Relaxed structures from a DFT study of Sn(NMe2)4 adsorbed on β-Si3N4(0001) with 6.0 F and 6.0 NH per nm²

They can include metastable forms and reference structures, such as a clean host or a free molecule. Learned potentials proposed many of the starting structures, and made any amorphous part.

A slab (C8F9H51N64Si45Sn), relaxed in r2SCAN+rVV10 with the first 60 atoms held:
178
Lattice="13.1581 0 0 -6.5791 11.3953 0 0 0 32" pbc="T T F"
H 10.907 0.976 5
H 6.859 1.361 5
H 1.971 1.461 5
H 4.328 4.775 5
H 0.28 5.159 5
H 8.55 5.26 5
H -2.251 8.573 5
H 6.859 8.957 5
H 1.971 9.058 5
H 4.546 1.866 5.36
H -0.657 2.727 5.36
H 9.268 3.005 5.359
H -2.033 5.664 5.36
H 5.922 6.525 5.36
H 2.689 6.803 5.359
H 4.546 9.463 5.36
H -0.657 10.323 5.36
H -3.89 10.602 5.359
N 8.772 0 6.197
Si 10.487 0.212 6.197
Si 7.731 1.379 6.197
Si 1.52 2.207 6.197
N -0.203 2.392 6.197
N 4.609 2.426 6.197
N 8.752 2.779 6.197
N 2.193 3.798 6.197
Si 3.908 4.011 6.197
Si 1.152 5.177 6.197
Si 8.099 6.006 6.197
N -1.97 6.225 6.197
N 6.376 6.191 6.197
N 2.173 6.577 6.197
N -4.386 7.597 6.197
Si -2.672 7.809 6.197
Si 7.731 8.975 6.197
Si 1.52 9.804 6.197
N -0.203 9.989 6.197
N 4.609 10.023 6.197
N -4.406 10.375 6.197
N 4.386 0 7.649
N 10.985 1.02 7.649
N 1.97 1.372 7.649
N 6.782 1.406 7.649
Si 5.059 1.591 7.649
Si -1.152 2.42 7.649
Si 9.251 3.586 7.649
N -2.193 3.799 7.649
N 4.406 4.818 7.649
N 0.203 5.205 7.649
N 8.549 5.171 7.649
Si -1.52 5.389 7.649
Si 5.427 6.218 7.649
Si 2.672 7.384 7.649
N 4.386 7.597 7.649
N -2.173 8.617 7.649
N 1.97 8.969 7.649
N 6.782 9.003 7.649
Si 5.059 9.188 7.649
Si -1.152 10.017 7.649
Si -3.908 11.183 7.649
N 8.772 -0.001 9.104
Si 10.489 0.2 9.09
Si 7.74 1.385 9.092
Si 1.51 2.212 9.091
N -0.218 2.388 9.103
N 4.62 2.416 9.103
N 8.755 2.795 9.104
N 2.193 3.8 9.103
Si 3.91 4.001 9.091
Si 1.161 5.187 9.091
Si 8.088 6.011 9.092
N -1.959 6.214 9.104
N 6.36 6.187 9.103
N 2.178 6.595 9.11
N -4.387 7.598 9.106
Si -2.67 7.799 9.092
Si 7.736 8.983 9.093
Si 1.511 9.806 9.092
N -0.218 9.984 9.103
N 4.622 10.011 9.108
N -4.404 10.391 9.104
N 10.952 1.029 10.53
N 1.995 1.399 10.534
N 6.792 1.373 10.535
N 4.373 4.828 10.533
N 0.215 5.171 10.534
N 8.572 5.198 10.537
N -2.207 8.625 10.537
N 1.993 8.996 10.537
N 6.791 8.974 10.538
Si 5.076 1.587 10.567
Si -1.162 2.406 10.568
Si 9.243 3.604 10.57
Si -1.501 5.388 10.57
Si 5.415 6.209 10.569
Si 2.661 7.399 10.587
Si 5.072 9.19 10.585
Si -1.163 10.004 10.568
Si -3.914 11.2 10.568
N 4.385 0 10.669
N -2.193 3.799 10.675
N 4.384 7.599 10.68
N -0.138 2.353 11.941
N 4.61 2.496 11.941
N 8.682 2.751 11.945
N 6.439 6.164 11.941
N -1.967 6.299 11.946
N -0.143 9.96 11.942
N -4.468 10.343 11.945
Si 10.465 0.233 11.974
Si 7.725 1.355 11.98
Si 1.548 2.219 11.978
Si 3.888 4.026 11.974
Si 1.15 5.149 11.977
Si 8.124 6.02 11.981
N 2.104 6.545 11.967
Si -2.692 7.828 11.982
Si 7.728 8.951 11.979
Si 1.544 9.822 11.976
N 4.607 10.1 11.962
N 8.772 0.007 12.133
N 2.196 3.799 12.132
N -4.384 7.6 12.137
H 4.639 1.976 12.809
H -0.6 2.617 12.802
H 9.13 3.029 12.809
H -1.958 5.768 12.807
H 5.987 6.48 12.79
H 4.569 9.588 12.844
H -0.609 10.204 12.807
H -4.022 10.624 12.809
H 2.524 6.821 12.855
F 10.923 1.12 13.221
F 4.363 4.856 13.246
F 0.167 5.086 13.236
F 2.032 9 13.245
F 6.769 1.33 13.258
F 2.044 1.402 13.257
F 8.624 5.201 13.256
F -2.229 8.667 13.258
F 6.77 8.927 13.251
H 5.609 6.042 14.765
H 0.58 6.773 14.849
H 5.687 11.16 14.927
H 9.807 0.209 15.018
H 2.161 4.806 14.992
H 7.044 7.072 15.024
H 1.136 8.339 15.428
C 6.337 6.377 15.507
N 2.587 6.806 15.48
N 4.186 9.792 15.481
H 2.14 10.3 15.485
C 1.204 7.266 15.6
H 6.282 9.657 15.634
C 5.493 10.408 15.701
C 3.108 10.755 15.696
H 3.716 5.05 15.794
C 2.677 5.378 15.772
H 6.913 5.492 15.811
Sn 3.93 8.001 16.456
N 5.656 6.949 16.647
H 0.767 7.051 16.588
H 2.211 5.106 16.732
H 5.579 10.914 16.677
H 3.078 11.158 16.721
H 7.309 8.102 17.371
C 6.569 7.352 17.698
H 7.13 6.481 18.063
N 3.192 8.428 18.304
H 2.27 6.553 18.501
H 6.019 7.768 18.544
H 4.168 10.282 18.453
C 2.698 7.342 19.123
C 3.743 9.507 19.094
H 2.958 9.977 19.705
H 3.479 6.886 19.754
H 1.905 7.699 19.795
H 4.535 9.176 19.787

A slab (C8F9H51N64Si45Sn), relaxed in r2SCAN+rVV10 with the first 60 atoms held:
178
Lattice="13.1581 0 0 -6.5791 11.3953 0 0 0 32" pbc="T T F"
H 10.907 0.976 5
H 6.859 1.361 5
H 1.971 1.461 5
H 4.328 4.775 5
H 0.28 5.159 5
H 8.55 5.26 5
H -2.251 8.573 5
H 6.859 8.957 5
H 1.971 9.058 5
H 4.546 1.866 5.36
H -0.657 2.727 5.36
H 9.268 3.005 5.359
H -2.033 5.664 5.36
H 5.922 6.525 5.36
H 2.689 6.803 5.359
H 4.546 9.463 5.36
H -0.657 10.323 5.36
H -3.89 10.602 5.359
N 8.772 0 6.197
Si 10.487 0.212 6.197
Si 7.731 1.379 6.197
Si 1.52 2.207 6.197
N -0.203 2.392 6.197
N 4.609 2.426 6.197
N 8.752 2.779 6.197
N 2.193 3.798 6.197
Si 3.908 4.011 6.197
Si 1.152 5.177 6.197
Si 8.099 6.006 6.197
N -1.97 6.225 6.197
N 6.376 6.191 6.197
N 2.173 6.577 6.197
N -4.386 7.597 6.197
Si -2.672 7.809 6.197
Si 7.731 8.975 6.197
Si 1.52 9.804 6.197
N -0.203 9.989 6.197
N 4.609 10.023 6.197
N -4.406 10.375 6.197
N 4.386 0 7.649
N 10.985 1.02 7.649
N 1.97 1.372 7.649
N 6.782 1.406 7.649
Si 5.059 1.591 7.649
Si -1.152 2.42 7.649
Si 9.251 3.586 7.649
N -2.193 3.799 7.649
N 4.406 4.818 7.649
N 0.203 5.205 7.649
N 8.549 5.171 7.649
Si -1.52 5.389 7.649
Si 5.427 6.218 7.649
Si 2.672 7.384 7.649
N 4.386 7.597 7.649
N -2.173 8.617 7.649
N 1.97 8.969 7.649
N 6.782 9.003 7.649
Si 5.059 9.188 7.649
Si -1.152 10.017 7.649
Si -3.908 11.183 7.649
Si 10.487 0.2 9.091
Si 7.738 1.384 9.091
Si 1.511 2.211 9.093
N -0.218 2.385 9.103
N 4.622 2.416 9.11
N 8.754 2.793 9.103
N 2.193 3.798 9.101
Si 3.909 4 9.09
Si 1.16 5.183 9.091
Si 8.089 6.01 9.092
N -1.96 6.213 9.102
N 6.361 6.187 9.104
N 2.175 6.593 9.103
N -4.385 7.597 9.106
Si -2.668 7.801 9.093
Si 7.74 8.983 9.092
Si 1.506 9.807 9.092
N -0.221 9.984 9.108
N 4.622 10.012 9.105
N -4.401 10.392 9.105
N 2.192 11.394 9.103
N 10.95 1.024 10.534
N 1.998 1.4 10.538
N 6.797 1.371 10.535
N 4.359 4.839 10.527
N 0.21 5.166 10.531
N 8.569 5.192 10.536
N -2.204 8.625 10.538
N 1.991 8.993 10.535
N 6.795 8.969 10.537
Si 5.08 1.596 10.586
Si -1.164 2.403 10.566
Si 9.24 3.598 10.571
Si -1.505 5.379 10.563
Si 5.415 6.206 10.568
Si 2.663 7.4 10.569
Si 5.079 9.187 10.572
Si -1.159 10.007 10.585
Si -3.908 11.201 10.572
N 4.389 0.005 10.677
N 10.961 3.792 10.667
N 4.386 7.599 10.678
N -0.144 2.356 11.94
N 8.691 2.736 11.949
N 6.439 6.15 11.945
N -1.974 6.283 11.937
N 2.1 6.54 11.94
N 4.623 10.098 11.95
N -4.467 10.344 11.946
Si 10.468 0.227 11.979
Si 7.736 1.338 11.975
Si 1.542 2.217 11.981
N 4.632 2.525 11.957
Si 3.878 4.038 11.971
Si 1.142 5.146 11.976
Si 8.127 6.017 11.979
Si -2.689 7.814 11.974
Si 7.732 8.951 11.98
Si 1.539 9.808 11.981
N -0.144 9.957 11.964
N 2.189 3.797 12.127
N -4.384 7.597 12.131
N 2.2 11.385 12.136
H -0.612 2.588 12.807
H 9.171 2.98 12.806
H -1.95 5.76 12.803
H 5.979 6.442 12.799
H 2.548 6.816 12.805
H 4.625 9.565 12.81
H -0.578 10.242 12.844
H -4.019 10.631 12.809
H 4.82 2.105 12.864
F 10.929 1.086 13.244
F 6.744 1.302 13.22
F 4.303 4.926 13.228
F 2.057 8.973 13.24
F 2.009 1.403 13.268
F 0.186 5.122 13.254
F 8.639 5.204 13.252
F -2.209 8.62 13.259
F 6.776 8.922 13.258
H 3.946 0.612 14.52
H 6.104 4.59 14.582
H -2.987 10.268 14.623
H 7.415 3.418 14.686
H 1.806 10.438 15.109
C -2.508 11.112 15.131
H 3.402 11.189 15.121
C 6.545 3.813 15.212
N -1.089 10.82 15.325
N 5.567 2.753 15.439
H 3.977 4.097 15.6
H -1.367 8.759 15.608
C 2.456 11.109 15.671
N 8.427 1.027 15.795
H 10.217 2.099 15.917
H 6.889 4.298 16.141
C -0.936 9.614 16.139
H -3.065 11.262 16.072
Sn 6.432 1.053 16.186
H 3.641 2.492 16.249
C 4.411 3.263 16.163
H 0.121 9.399 16.314
C 9.297 1.954 16.498
H 8.819 2.927 16.618
H 2.686 10.638 16.642
H -1.434 9.682 17.12
H 4.646 3.635 17.173
H 9.6 1.603 17.498
N 6.207 0.993 18.228
H 4.153 1.458 18.248
H 8.162 0.276 18.505
C 4.89 0.9 18.827
H -2.049 11.257 18.923
C 7.182 0.228 18.98
H 0.33 10.56 19.088
H 4.903 1.328 19.839
H 7.286 0.638 19.995

A slab (C8F9H51N64Si45Sn), relaxed in r2SCAN+rVV10 with the first 60 atoms held:
178
Lattice="13.1581 0 0 -6.5791 11.3953 0 0 0 32" pbc="T T F"
H 10.907 0.976 5
H 6.859 1.361 5
H 1.971 1.461 5
H 4.328 4.775 5
H 0.28 5.159 5
H 8.55 5.26 5
H -2.251 8.573 5
H 6.859 8.957 5
H 1.971 9.058 5
H 4.546 1.866 5.36
H -0.657 2.727 5.36
H 9.268 3.005 5.359
H -2.033 5.664 5.36
H 5.922 6.525 5.36
H 2.689 6.803 5.359
H 4.546 9.463 5.36
H -0.657 10.323 5.36
H -3.89 10.602 5.359
N 8.772 0 6.197
Si 10.487 0.212 6.197
Si 7.731 1.379 6.197
Si 1.52 2.207 6.197
N -0.203 2.392 6.197
N 4.609 2.426 6.197
N 8.752 2.779 6.197
N 2.193 3.798 6.197
Si 3.908 4.011 6.197
Si 1.152 5.177 6.197
Si 8.099 6.006 6.197
N -1.97 6.225 6.197
N 6.376 6.191 6.197
N 2.173 6.577 6.197
N -4.386 7.597 6.197
Si -2.672 7.809 6.197
Si 7.731 8.975 6.197
Si 1.52 9.804 6.197
N -0.203 9.989 6.197
N 4.609 10.023 6.197
N -4.406 10.375 6.197
N 4.386 0 7.649
N 10.985 1.02 7.649
N 1.97 1.372 7.649
N 6.782 1.406 7.649
Si 5.059 1.591 7.649
Si -1.152 2.42 7.649
Si 9.251 3.586 7.649
N -2.193 3.799 7.649
N 4.406 4.818 7.649
N 0.203 5.205 7.649
N 8.549 5.171 7.649
Si -1.52 5.389 7.649
Si 5.427 6.218 7.649
Si 2.672 7.384 7.649
N 4.386 7.597 7.649
N -2.173 8.617 7.649
N 1.97 8.969 7.649
N 6.782 9.003 7.649
Si 5.059 9.188 7.649
Si -1.152 10.017 7.649
Si -3.908 11.183 7.649
N 8.772 0.001 9.105
Si 10.489 0.202 9.092
Si 7.737 1.386 9.093
Si 1.511 2.211 9.092
N -0.217 2.387 9.103
N 4.622 2.414 9.107
N 8.757 2.793 9.103
N 2.194 3.799 9.103
Si 3.911 3.999 9.093
Si 1.162 5.184 9.091
Si 8.089 6.01 9.091
N -1.957 6.216 9.103
N 6.361 6.184 9.104
N 2.178 6.593 9.104
N -4.386 7.597 9.102
Si -2.67 7.8 9.092
Si 7.738 8.982 9.091
Si 1.509 9.809 9.092
N -0.22 9.985 9.105
N 4.62 10.012 9.104
N -4.405 10.392 9.108
N 10.955 1.028 10.535
N 1.991 1.402 10.536
N 6.79 1.376 10.538
N 4.375 4.824 10.537
N 0.217 5.173 10.534
N 8.578 5.196 10.532
N -2.212 8.628 10.537
N 1.995 8.996 10.536
N 6.789 8.956 10.53
Si 5.071 1.589 10.582
Si -1.157 2.406 10.572
Si 9.251 3.604 10.565
Si -1.499 5.389 10.568
Si 5.418 6.204 10.571
Si 2.664 7.401 10.571
Si 5.076 9.185 10.57
Si -1.167 10.006 10.571
Si -3.923 11.199 10.581
N 4.38 0 10.676
N -2.187 3.799 10.67
N 4.385 7.596 10.679
N 8.701 2.745 11.937
N 6.444 6.146 11.942
N -1.967 6.298 11.941
N 2.104 6.548 11.948
N -0.145 9.947 11.945
N 4.614 10.101 11.947
Si 10.46 0.233 11.977
Si 7.733 1.359 11.974
Si 1.551 2.228 11.979
N -0.138 2.361 11.951
N 4.606 2.493 11.961
Si 3.892 4.026 11.984
Si 1.149 5.152 11.978
Si 8.13 6.013 11.977
Si -2.692 7.827 11.982
Si 7.723 8.938 11.976
Si 1.541 9.816 11.979
N -4.497 10.344 11.952
N 8.769 0 12.127
N 2.197 3.807 12.137
N -4.383 7.594 12.128
H 4.558 1.966 12.831
H -0.587 2.671 12.804
H 9.142 3.026 12.804
H -1.939 5.775 12.807
H 5.98 6.391 12.808
H 2.565 6.817 12.809
H 4.594 9.559 12.802
H -0.621 10.167 12.812
H -4.187 10.705 12.849
F 10.897 1.093 13.248
F 2.078 1.379 13.219
F 4.357 4.888 13.245
F 0.172 5.127 13.24
F 6.752 8.872 13.241
F 6.796 1.367 13.26
F 8.63 5.196 13.253
F -2.225 8.65 13.264
F 2.044 9.002 13.256
H -1.181 11.373 14.393
H -0.154 0.951 14.557
H 6.079 10.62 14.576
H -2.845 10.796 14.635
H 1.808 5.099 15.119
C -2.015 11.328 15.103
C 13.037 0.056 15.178
H 3.218 4.047 15.256
N 4.163 1.281 15.475
H 6.09 2.109 15.511
H -0.427 4.176 15.562
N -5.334 11.177 15.59
N 1.381 3.135 15.712
C 2.259 4.294 15.713
H 7.515 9.13 15.893
H 12.337 0.194 16.021
H -1.668 10.719 15.956
C 5.232 1.98 16.179
C 0.069 3.469 16.241
Sn 2.291 1.403 16.282
H -0.562 2.583 16.32
C -5.257 9.999 16.441
H 4.901 2.97 16.497
H 2.445 4.699 16.722
H -4.22 9.785 16.71
H 5.586 1.445 17.075
H 0.105 3.952 17.23
H 7.32 10.084 17.374
H 4.169 0.009 18.162
N 2.603 1.402 18.309
H 0.962 2.626 18.771
C 3.409 0.34 18.874
C 1.548 1.817 19.209
H -3.76 10.851 19.171
H 0.855 1.001 19.478
H 3.934 0.695 19.772
H 1.978 2.194 20.148

A slab (C8F9H51N64Si45Sn), relaxed in r2SCAN+rVV10 with the first 60 atoms held:
178
Lattice="13.1581 0 0 -6.5791 11.3953 0 0 0 32" pbc="T T F"
H 10.907 0.976 5
H 6.859 1.361 5
H 1.971 1.461 5
H 4.328 4.775 5
H 0.28 5.159 5
H 8.55 5.26 5
H -2.251 8.573 5
H 6.859 8.957 5
H 1.971 9.058 5
H 4.546 1.866 5.36
H -0.657 2.727 5.36
H 9.268 3.005 5.359
H -2.033 5.664 5.36
H 5.922 6.525 5.36
H 2.689 6.803 5.359
H 4.546 9.463 5.36
H -0.657 10.323 5.36
H -3.89 10.602 5.359
N 8.772 0 6.197
Si 10.487 0.212 6.197
Si 7.731 1.379 6.197
Si 1.52 2.207 6.197
N -0.203 2.392 6.197
N 4.609 2.426 6.197
N 8.752 2.779 6.197
N 2.193 3.798 6.197
Si 3.908 4.011 6.197
Si 1.152 5.177 6.197
Si 8.099 6.006 6.197
N -1.97 6.225 6.197
N 6.376 6.191 6.197
N 2.173 6.577 6.197
N -4.386 7.597 6.197
Si -2.672 7.809 6.197
Si 7.731 8.975 6.197
Si 1.52 9.804 6.197
N -0.203 9.989 6.197
N 4.609 10.023 6.197
N -4.406 10.375 6.197
N 4.386 0 7.649
N 10.985 1.02 7.649
N 1.97 1.372 7.649
N 6.782 1.406 7.649
Si 5.059 1.591 7.649
Si -1.152 2.42 7.649
Si 9.251 3.586 7.649
N -2.193 3.799 7.649
N 4.406 4.818 7.649
N 0.203 5.205 7.649
N 8.549 5.171 7.649
Si -1.52 5.389 7.649
Si 5.427 6.218 7.649
Si 2.672 7.384 7.649
N 4.386 7.597 7.649
N -2.173 8.617 7.649
N 1.97 8.969 7.649
N 6.782 9.003 7.649
Si 5.059 9.188 7.649
Si -1.152 10.017 7.649
Si -3.908 11.183 7.649
N 8.772 0 9.104
Si 10.488 0.202 9.092
Si 7.738 1.385 9.092
Si 1.51 2.211 9.092
N -0.218 2.388 9.103
N 4.621 2.415 9.105
N 8.755 2.794 9.103
N 2.193 3.799 9.104
Si 3.91 3.999 9.093
Si 1.16 5.184 9.092
Si 8.089 6.011 9.09
N -1.958 6.214 9.104
N 6.36 6.187 9.104
N 2.177 6.593 9.105
N -4.386 7.598 9.104
Si -2.669 7.799 9.093
Si 7.739 8.983 9.092
Si 1.509 9.808 9.092
N -0.219 9.983 9.105
N 4.621 10.013 9.104
N -4.403 10.391 9.105
N 10.95 1.031 10.534
N 1.995 1.397 10.535
N 6.792 1.372 10.536
N 4.374 4.825 10.537
N 0.213 5.173 10.535
N 8.573 5.198 10.532
N -2.206 8.62 10.538
N 1.999 8.997 10.534
N 6.792 8.969 10.536
Si 5.075 1.586 10.572
Si -1.163 2.409 10.568
Si 9.244 3.603 10.568
Si -1.504 5.389 10.572
Si 5.417 6.205 10.571
Si 2.663 7.401 10.572
Si 5.075 9.187 10.571
Si -1.16 9.998 10.576
Si -3.914 11.197 10.573
N -2.194 3.801 10.673
N 4.385 7.596 10.678
N -2.192 11.391 10.674
N -0.141 2.356 11.941
N 4.611 2.495 11.947
N 8.689 2.744 11.941
N 6.439 6.151 11.946
N 2.101 6.544 11.948
N -0.134 9.945 11.948
N 4.613 10.101 11.944
N -4.472 10.34 11.948
Si 10.465 0.234 11.979
Si 7.727 1.353 11.98
Si 1.545 2.22 11.977
Si 3.889 4.024 11.981
Si 1.147 5.145 11.978
Si 8.126 6.018 11.976
N -1.971 6.295 11.951
Si -2.696 7.825 11.986
Si 7.726 8.948 11.981
Si 1.551 9.819 11.978
N 8.773 0.005 12.131
N 2.196 3.799 12.127
N 8.77 7.597 12.137
H 4.608 1.958 12.807
H -0.604 2.606 12.806
H 9.13 3.027 12.807
H -2.009 5.754 12.808
H 5.975 6.404 12.81
H 2.57 6.806 12.807
H 4.629 9.576 12.809
H -0.602 10.163 12.821
H -3.997 10.589 12.809
F 0.184 5.092 13.248
F 8.632 5.179 13.235
F -2.221 8.695 13.232
F 2.082 9.009 13.246
F 10.925 1.076 13.254
F 6.776 1.341 13.259
F 2.037 1.41 13.257
F 4.343 4.871 13.254
F 6.759 8.928 13.25
H -2.402 11.354 13.78
H -0.632 7.008 14.57
H 1.025 7.563 14.777
H -1.067 10.876 14.842
C -2.079 11.289 14.837
H 7.834 6.521 15.14
H -4.919 11.042 15.062
H 4.56 0.927 15.212
C 0.088 7.362 15.307
H 9.767 5.021 15.437
H 8.046 8.259 15.365
N -3.388 7.099 15.698
N -2.944 10.488 15.659
C 8.327 7.28 15.759
N -0.39 8.579 15.932
C -4.248 11.049 15.934
H 0.285 6.543 16.02
C -3.004 5.768 16.142
H -1.918 5.665 16.176
H 2.417 0.7 16.262
Sn -2.362 8.716 16.415
H 1.5 9.346 16.404
H -4.735 10.491 16.737
H 7.917 7.188 16.778
C 0.55 9.114 16.901
H 9.757 5.5 17.134
H 0.169 10.043 17.335
H 0.773 8.421 17.729
H -2.488 11.044 18.308
N -2.88 8.989 18.369
H -3.217 6.956 18.75
C -2.53 10.227 19.031
C -2.93 7.866 19.278
H -1.561 10.18 19.555
H -1.972 7.674 19.79
H -3.29 10.486 19.782
H -3.681 8.041 20.061
